Relaxed structures from a DFT study of N on Ga's site in GaN (P63mc)

They can include metastable forms, forms that only their symmetry keeps from distorting, and reference structures, such as a clean host or a free molecule. Many lattices were held, and may come from another functional. Learned potentials proposed many of the starting structures, and made any amorphous part.

A supercell with the defect (77 Ga and 79 N atoms, charge +1, net moment 1 μB), relaxed in HSE06:
156
Lattice="11.1438 -2.7574 5.1846 -1.592 -8.2721 10.3692 6.3679 -5.5148 -10.3692" pbc="T T T"
N 7.958 -6.414 -8.412
Ga 6.372 -7.347 -7.765
N 6.376 -7.353 -5.815
N 9.58 -7.35 -5.821
N 12.831 -7.337 -5.821
N 4.762 -4.602 -5.784
Ga 6.365 -9.193 -5.199
Ga 4.777 -6.434 -5.172
Ga 7.975 -6.437 -5.17
Ga 11.181 -6.431 -5.186
N 6.352 -9.207 -3.229
N 9.548 -9.194 -3.233
N 12.738 -9.19 -3.23
N 15.93 -9.172 -3.231
N 7.953 -6.451 -3.214
N 4.774 -6.441 -3.216
N 11.153 -6.439 -3.233
N 3.175 -3.665 -3.212
N 6.364 -3.676 -3.222
Ga 4.77 -10.164 -2.68
Ga 7.958 -10.109 -2.606
Ga 11.143 -10.108 -2.595
Ga 14.334 -10.099 -2.595
Ga 6.358 -7.369 -2.588
Ga 9.556 -7.356 -2.593
Ga 12.747 -7.353 -2.592
Ga 15.954 -7.334 -2.564
Ga 4.772 -4.593 -2.592
Ga 7.951 -4.603 -2.595
N 6.009 -12.662 -0.668
N 4.774 -10.524 -0.669
N 7.953 -10.11 -0.649
N 11.135 -10.111 -0.639
N 14.329 -10.112 -0.639
N 3.218 -7.442 -0.635
N 6.328 -7.436 -0.629
N 9.544 -7.358 -0.637
N 12.734 -7.354 -0.637
N 4.757 -4.598 -0.632
N 7.938 -4.619 -0.634
N 11.14 -4.599 -0.637
N 3.123 -1.771 -0.628
N 4.775 -11.949 -0.386
Ga 7.877 -11.899 0.027
Ga 11.101 -11.945 -0.005
Ga 14.312 -11.949 -0.018
Ga 6.367 -9.277 0.029
Ga 9.553 -9.189 0.003
Ga 12.736 -9.194 -0.001
Ga 7.94 -6.464 0
Ga 4.769 -6.449 0.005
Ga 11.14 -6.439 -0.003
Ga 14.325 -6.435 0.016
Ga 3.167 -3.656 0.001
Ga 6.354 -3.678 -0.002
Ga 9.538 -3.689 -0.018
Ga 1.514 -0.88 0.03
N 11.134 -11.953 1.948
N 1.604 -6.438 1.945
N 9.56 -14.706 1.961
N 7.939 -11.952 1.955
N 14.331 -11.965 1.952
N 3.198 -9.206 1.953
N 6.355 -9.201 1.957
N 9.544 -9.195 1.956
N 12.741 -9.202 1.958
N 4.776 -6.431 1.955
N 7.957 -6.43 1.956
N 11.143 -6.437 1.954
N 3.184 -3.666 1.953
N 6.37 -3.673 1.955
N 9.556 -3.665 1.953
N 4.777 -11.947 2.111
Ga 9.54 -12.868 2.589
Ga 12.727 -12.868 2.575
Ga 6.335 -12.849 2.622
Ga 4.777 -10.146 2.621
Ga 7.953 -10.113 2.606
Ga 11.141 -10.113 2.589
Ga 14.334 -10.127 2.591
Ga 3.192 -7.36 2.589
Ga 6.364 -7.353 2.591
Ga 9.549 -7.354 2.59
Ga 12.736 -7.36 2.593
Ga 1.596 -4.597 2.585
Ga 4.777 -4.59 2.59
Ga 7.963 -4.585 2.586
Ga 11.142 -4.6 2.578
Ga 3.186 -1.829 2.593
Ga 6.381 -1.838 2.59
N 14.685 -15.422 4.514
N 9.56 -12.868 4.542
N 12.74 -12.87 4.53
N 11.151 -10.114 4.544
N 12.746 -7.373 4.547
N 3.188 -7.348 4.545
N 6.386 -7.327 4.545
N 9.556 -7.345 4.544
N 1.596 -4.593 4.543
N 4.799 -4.582 4.547
N 11.149 -4.6 4.534
N 8.022 -4.519 4.546
N 6.384 -12.879 4.584
N 1.593 -10.11 4.554
N 4.78 -10.086 4.583
N 7.962 -10.11 4.554
Ga 12.814 -14.659 5.21
Ga 7.964 -11.954 5.195
Ga 14.325 -12.039 5.21
Ga 4.779 -11.945 5.179
Ga 11.141 -11.948 5.182
Ga 3.186 -9.185 5.197
Ga 6.372 -9.174 5.193
Ga 9.555 -9.189 5.18
Ga 12.757 -9.222 5.179
Ga 1.592 -6.433 5.168
Ga 4.781 -6.426 5.184
Ga 7.979 -6.4 5.178
Ga 11.154 -6.449 5.183
Ga 3.196 -3.674 5.18
Ga 6.393 -3.662 5.189
Ga 9.635 -3.638 5.21
N 12.758 -14.712 7.138
N 7.961 -11.957 7.147
N 11.153 -11.959 7.133
N 6.364 -9.183 7.144
N 9.554 -9.191 7.135
N 1.57 -6.435 7.139
N 4.76 -6.433 7.143
N 7.955 -6.42 7.13
N 11.15 -6.426 7.134
N 3.171 -9.184 7.152
Ga -0.049 -7.327 7.69
Ga 9.555 -12.872 7.775
Ga 12.744 -12.873 7.789
Ga 1.579 -10.096 7.782
Ga 4.769 -10.109 7.773
Ga 7.951 -10.115 7.758
Ga 11.153 -10.116 7.753
Ga 3.164 -7.35 7.777
Ga 6.361 -7.345 7.77
Ga 9.549 -7.343 7.753
N 4.748 -10.104 9.734
N 7.936 -10.122 9.71
N 11.151 -10.116 9.705
N 3.084 -7.338 9.737
N 6.335 -7.35 9.731
N 9.542 -7.343 9.705
Ga 9.544 -9.195 10.272
Ga 11.141 -11.949 10.356
Ga 3.158 -9.18 10.377
Ga 6.351 -9.193 10.352
N 9.547 -9.193 12.203
N 11.133 -11.932 12.326
N 6.382 -9.195 12.322
Ga 8.001 -10.088 12.871
